Relaxed crystal structures

Rb2CrO3 (C2/c), relaxed in HSE06:
{"group": "C2/c", "cell": {"a": 10.365, "b": 7.349, "c": 5.425, "beta": 95.79}, "sites": [["Rb", "8f", 0.162, 0.146, 0.2255], ["Cr", "4e", 0, 0.5725, 0.25], ["O", "4e", 0, 0.8079, 0.25], ["O", "8f", 0.1143, 0.4647, 0.4745]]}

Rb2CrO3 (C2/m), relaxed in r2SCAN+U:
{"group": "C2/m", "cell": {"a": 11.575, "b": 6.054, "c": 9.496, "beta": 135.93}, "sites": [["Rb", "4i", 0.3933, 0, 0.203], ["Rb", "4i", 0.2274, 0, 0.6649], ["Cr", "4i", 0.0637, 0, 0.1837], ["O", "4i", 0.9452, 0, 0.2301], ["O", "4i", 0.273, 0, 0.3966], ["O", "4g", 0, 0.2153, 0]]}

Rb2TiO3 (C2/m), no spin, relaxed in r2SCAN+U:
{"group": "C2/m", "cell": {"a": 11.912, "b": 6.169, "c": 9.695, "beta": 136.81}, "sites": [["Rb", "4i", 0.3898, 0, 0.2099], ["Rb", "4i", 0.2261, 0, 0.6679], ["Ti", "4i", 0.0642, 0, 0.1893], ["O", "4i", 0.9424, 0, 0.2315], ["O", "4i", 0.2778, 0, 0.4081], ["O", "4g", 0, 0.2129, 0]]}
